Relaxed structures from a DFT study of the aqueous cleavage of the Si-N bond of Si(OH)3-N(SiH3)2 (a cluster model of silicon nitride) by H2PO4⁻; 3 further explicit waters

They can include metastable forms and fragments. Learned potentials proposed many of the starting structures.

The reactants' complex (17 H, 1 N, 10 O, 1 P and 3 Si atoms, charge -1, singlet), relaxed in B3LYP-D4 in a continuum of water:
32
pbc="F F F"
O 0.855 -1.592 -0.479
Si 0.324 -0.808 0.853
O -0.82 0.307 0.426
O 1.487 0.007 1.654
N -0.298 -2.023 1.899
Si -0.866 -1.619 3.499
Si -0.394 -3.684 1.369
O 0.103 4.74 -1.5
P -0.085 3.266 -1.379
O 1.062 2.365 -1.803
O -1.395 2.873 -2.218
O -0.45 2.94 0.149
O 0.74 -0.107 -2.713
O -1.86 0.212 -2.068
O 2.839 1.737 0.121
H 0.882 -1.097 -1.34
H -1.338 0.153 -0.402
H 1.993 0.695 1.137
H 0.005 -2.203 4.55
H -0.871 -0.144 3.64
H -2.242 -2.134 3.711
H 0.94 -4.25 1.055
H -1.27 -3.843 0.183
H -0.978 -4.453 2.498
H 3.081 2.561 0.57
H -1.628 1.906 -2.196
H 1.256 -0.266 -3.517
H 0.908 0.84 -2.438
H -1.035 -0.094 -2.516
H -2.602 -0.257 -2.478
H 2.204 2.01 -0.596
H -0.55 1.964 0.328

The products' complex (17 H, 1 N, 10 O, 1 P and 3 Si atoms, charge -1, singlet), relaxed in B3LYP-D4 in a continuum of water:
32
pbc="F F F"
O -2.105 -1.375 1.553
Si -1.177 -0.035 1.605
O 0.376 -0.477 1.365
O -1.407 0.736 3.017
N 0.478 -2.15 -1.125
Si -1.084 -2.528 -1.793
Si 1.951 -3.046 -1.348
O -2.773 3.042 -0.398
P -1.483 2.296 -0.366
O -0.303 2.958 0.318
O -1.1 1.894 -1.855
O -1.717 0.868 0.342
O 1.924 1.497 0.404
O 1.142 0.535 -2.079
O -0.328 3.191 3.006
H -1.93 -2.101 2.169
H 1.04 0.212 1.094
H -0.991 1.636 3.124
H -1.907 -1.299 -1.863
H -0.859 -3.067 -3.156
H -1.829 -3.545 -1.006
H 2.043 -3.437 -2.775
H 2.022 -4.281 -0.52
H 3.096 -2.179 -0.979
H 0.437 -1.677 -0.208
H -0.24 1.371 -1.952
H 2.685 1.901 0.846
H 1.194 2.175 0.394
H 0.914 -0.397 -1.855
H 1.62 0.857 -1.283
H 0.593 3.212 3.307
H -0.28 3.215 2.014

An intermediate (17 H, 1 N, 10 O, 1 P and 3 Si atoms, charge -1, singlet), relaxed in B3LYP-D4 in a continuum of water:
32
pbc="F F F"
O -2.106 0.36 -0.072
Si -1.271 -1.005 0.476
O -1.258 -2.427 -0.385
O -2.627 -1.464 1.457
N -0.149 -0.803 1.809
Si 1.564 -0.985 1.607
Si -0.818 -0.486 3.38
O 0.538 -2.091 -2.436
P 0.803 -0.677 -2.03
O 2.361 -0.447 -1.954
O 0.314 0.382 -3.097
O 0.166 -0.303 -0.677
O -1.83 1.633 -2.394
O 2.97 2.031 -1.374
O 0.585 2.385 -0.104
H -3.002 0.402 0.293
H -0.62 -2.494 -1.128
H -2.609 -2.384 1.752
H 2.279 0.247 1.192
H 1.898 -2.078 0.665
H 2.13 -1.372 2.929
H 0.286 0.024 4.238
H -1.373 -1.68 4.069
H -1.859 0.57 3.346
H 2.644 0.501 -1.732
H -0.549 0.872 -2.865
H -2.596 1.42 -2.949
H -1.991 1.172 -1.525
H 2.145 2.28 -0.882
H 3.686 2.098 -0.724
H 0.342 1.441 -0.245
H -0.053 2.882 -0.639

An intermediate (17 H, 1 N, 10 O, 1 P and 3 Si atoms, charge -1, singlet), relaxed in B3LYP-D4 in a continuum of water:
32
pbc="F F F"
O 0.186 -1.178 -1.157
Si -0.216 0.403 -0.886
O -1.81 0.817 -0.704
O 0.91 1.56 -1.306
N -0.671 0.429 -2.944
Si -1.689 1.835 -3.393
Si -1.308 -1.161 -3.485
O 0.103 1.582 3.042
P -0.552 0.401 2.188
O 0.211 0.433 0.811
O -2.002 0.756 1.983
O -0.273 -0.93 2.863
O 2.655 1.202 3.68
O 2.108 -1.434 4.018
O 0.485 -2.783 1.031
H 0.338 -1.744 -0.359
H -2.083 0.887 0.245
H 0.254 0.552 -3.377
H -3.103 1.432 -3.256
H -1.409 2.145 -4.816
H -1.363 3.01 -2.566
H -2.046 -0.907 -4.752
H -0.194 -2.081 -3.776
H -2.268 -1.685 -2.498
H 1.221 -1.292 3.59
H 1.394 1.909 -0.543
H 2.613 0.219 3.801
H 1.074 1.455 3.264
H 2.576 -2.045 3.429
H 3.232 1.341 2.914
H 1.416 -2.98 1.214
H 0.212 -2.148 1.744
